Relaxed structures: Fe(110) on In2O3(0001) (corundum structure)

The metal film is strained to fit the substrate, and the learned potential PET-MAD placed it. DFT then relaxed the substrate's upper half and the film's two nearest planes, with the rest of the film rigid.

The interface (56 Fe, 24 In and 36 O atoms), relaxed in r2SCAN+rVV10:
116
Lattice="5.4973 0 0 2.7486 14.2823 0 0 0 26.4259" pbc="T T F"
In 2.747 1.589 5.5
In 5.496 6.35 5.5
In 2.747 11.11 5.5
O 0.769 1.693 5.641
O 3.828 3.248 5.644
O 0.897 4.583 5.643
O 3.518 6.454 5.641
O 6.577 8.009 5.644
O 3.646 9.344 5.643
O 6.266 11.215 5.641
O 3.828 12.77 5.644
O 6.395 14.105 5.643
In 5.497 0.001 6.588
In 2.748 4.762 6.588
In 5.497 9.523 6.588
In 5.497 3.174 7.047
In 2.749 7.935 7.047
In 5.497 12.696 7.047
O 1.664 0.003 8.082
O 4.664 1.441 8.082
O 1.918 3.316 8.079
O 4.413 4.764 8.082
O 1.915 6.201 8.082
O 4.667 8.077 8.079
O 7.161 9.524 8.082
O 4.664 10.962 8.082
O 7.415 12.838 8.079
In 2.749 1.587 8.978
In 5.497 6.348 8.978
In 2.749 11.109 8.978
In 5.496 0.007 9.608
In 2.755 4.764 9.616
In 5.494 9.519 9.601
O 6.335 4.909 10.512
O 3.582 9.67 10.535
O 3.607 0.156 10.577
O 1.095 1.554 10.579
O 3.592 3.037 10.565
O 3.853 6.332 10.554
O 6.313 7.823 10.559
O 6.558 11.104 10.553
O 3.567 12.58 10.586
In 5.521 3.178 11.526
In 2.752 7.928 11.521
In 5.505 12.707 11.544
In 2.772 1.624 12.035
In 5.521 6.343 12.013
In 2.733 11.086 11.973
O 1.869 6.568 12.92
O 1.632 3.106 12.983
O 4.872 4.631 13.045
O 4.367 7.817 13.022
O 4.523 11.374 13.035
O 4.598 1.783 13.079
O 2.094 9.427 13.068
O 7.102 12.487 13.069
O 4.899 14.182 13.073
In 2.817 4.795 13.387
In 5.534 9.534 13.402
In 2.807 14.21 13.353
Fe 5.954 3.751 15.03
Fe 3.713 7.808 15.029
Fe 4.049 11.807 15.004
Fe 5.477 13.984 15.124
Fe 4.412 1.671 15.212
Fe 6.809 11.972 15.191
Fe 2.407 9.811 15.312
Fe 1.63 1.725 15.547
Fe 4.751 5.726 15.508
Fe 6.334 7.82 15.558
Fe 3.227 3.696 15.704
Fe 2.036 5.783 15.659
Fe 5.144 9.882 15.827
Fe 2.906 13.89 15.812
Fe 2.636 11.929 17.414
Fe 5.379 11.904 17.408
Fe 3.038 1.734 17.504
Fe 5.746 1.676 17.512
Fe 1.78 3.741 17.516
Fe 4.641 3.738 17.521
Fe 2.263 7.809 17.459
Fe 4.949 7.841 17.497
Fe 6.871 13.933 17.517
Fe 3.426 5.77 17.567
Fe 6.133 5.809 17.558
Fe 3.73 9.865 17.584
Fe 6.617 9.873 17.571
Fe 4.274 13.969 17.596
Fe 1.644 1.713 19.576
Fe 4.393 1.713 19.576
Fe 3.215 3.754 19.576
Fe 5.963 3.754 19.576
Fe 2.037 5.794 19.576
Fe 4.785 5.794 19.576
Fe 3.607 7.834 19.576
Fe 6.356 7.834 19.576
Fe 2.429 9.875 19.576
Fe 5.178 9.875 19.576
Fe 4 11.915 19.576
Fe 6.749 11.915 19.576
Fe 2.822 13.955 19.576
Fe 5.571 13.955 19.576
Fe 3.018 1.713 21.595
Fe 5.767 1.713 21.595
Fe 1.84 3.754 21.595
Fe 4.589 3.754 21.595
Fe 3.411 5.794 21.595
Fe 6.16 5.794 21.595
Fe 2.233 7.834 21.595
Fe 4.982 7.834 21.595
Fe 3.804 9.875 21.595
Fe 6.552 9.875 21.595
Fe 2.626 11.915 21.595
Fe 5.374 11.915 21.595
Fe 4.196 13.955 21.595
Fe 6.945 13.955 21.595

The substrate's slab alone (24 In and 36 O atoms), relaxed in r2SCAN+rVV10:
60
Lattice="5.4973 0 0 2.7486 14.2823 0 0 0 26.4259" pbc="T T F"
In 2.747 1.589 5.5
In 5.496 6.35 5.5
In 2.747 11.11 5.5
O 0.769 1.693 5.641
O 3.828 3.248 5.644
O 0.897 4.583 5.643
O 3.518 6.454 5.641
O 6.577 8.009 5.644
O 3.646 9.344 5.643
O 6.266 11.215 5.641
O 3.828 12.77 5.644
O 6.395 14.105 5.643
In 5.497 0.001 6.588
In 2.748 4.762 6.588
In 5.497 9.523 6.588
In 5.497 3.174 7.047
In 2.749 7.935 7.047
In 5.497 12.696 7.047
O 1.664 0.003 8.082
O 4.664 1.441 8.082
O 1.918 3.316 8.079
O 4.413 4.764 8.082
O 1.915 6.201 8.082
O 4.667 8.077 8.079
O 7.161 9.524 8.082
O 4.664 10.962 8.082
O 7.415 12.838 8.079
In 2.749 1.587 8.978
In 5.497 6.348 8.978
In 2.749 11.109 8.978
In -0.001 -0.001 9.599
In 2.748 4.76 9.599
In 5.497 9.521 9.599
O 3.593 0.143 10.533
O 1.077 1.575 10.532
O 3.573 3.038 10.533
O 6.341 4.904 10.533
O 3.825 6.336 10.532
O 6.322 7.799 10.533
O 3.593 9.665 10.532
O 6.574 11.097 10.532
O 3.573 12.56 10.533
In 5.496 3.172 11.558
In 2.747 7.932 11.558
In 5.496 12.693 11.558
In 2.747 1.584 12.024
In 5.495 6.345 12.024
In 2.747 11.106 12.024
O 4.599 1.765 12.953
O 1.664 3.098 12.954
O 4.726 4.651 12.953
O 1.85 6.526 12.953
O 4.412 7.858 12.954
O 1.977 9.412 12.953
O 4.599 11.287 12.953
O 7.161 12.619 12.954
O 4.726 14.172 12.953
In 2.747 4.758 13.069
In 5.495 9.519 13.069
In 8.244 14.28 13.069

The strained film alone (56 Fe atoms), relaxed in r2SCAN+rVV10:
56
Lattice="5.4973 0 0 2.7486 14.2823 0 0 0 26.4259" pbc="T T F"
Fe 1.291 1.819 15.367
Fe 4.039 1.819 15.367
Fe 2.862 3.859 15.367
Fe 5.61 3.859 15.367
Fe 1.684 5.899 15.367
Fe 4.432 5.899 15.367
Fe 3.254 7.94 15.367
Fe 6.003 7.94 15.367
Fe 2.076 9.98 15.367
Fe 4.825 9.98 15.367
Fe 3.647 12.02 15.367
Fe 6.395 12.02 15.367
Fe 5.217 14.061 15.367
Fe 7.966 14.061 15.367
Fe 2.671 1.826 17.4
Fe 5.42 1.826 17.4
Fe 1.493 3.866 17.4
Fe 4.242 3.866 17.4
Fe 3.064 5.907 17.4
Fe 5.813 5.907 17.4
Fe 1.886 7.947 17.4
Fe 4.635 7.947 17.4
Fe 3.457 9.987 17.4
Fe 6.205 9.987 17.4
Fe 5.027 12.028 17.4
Fe 7.776 12.028 17.4
Fe 3.849 14.068 17.4
Fe 6.598 14.068 17.4
Fe 1.298 1.813 19.451
Fe 4.047 1.813 19.451
Fe 2.869 3.853 19.451
Fe 5.617 3.853 19.451
Fe 1.691 5.894 19.451
Fe 4.439 5.894 19.451
Fe 3.261 7.934 19.451
Fe 6.01 7.934 19.451
Fe 2.083 9.974 19.451
Fe 4.832 9.974 19.451
Fe 3.654 12.014 19.451
Fe 6.403 12.014 19.451
Fe 5.225 14.055 19.451
Fe 7.973 14.055 19.451
Fe 2.672 1.813 21.469
Fe 5.421 1.813 21.469
Fe 1.494 3.853 21.469
Fe 4.243 3.853 21.469
Fe 3.065 5.894 21.469
Fe 5.814 5.894 21.469
Fe 1.887 7.934 21.469
Fe 4.636 7.934 21.469
Fe 3.458 9.974 21.469
Fe 6.206 9.974 21.469
Fe 5.028 12.014 21.469
Fe 7.777 12.014 21.469
Fe 3.85 14.055 21.469
Fe 6.599 14.055 21.469
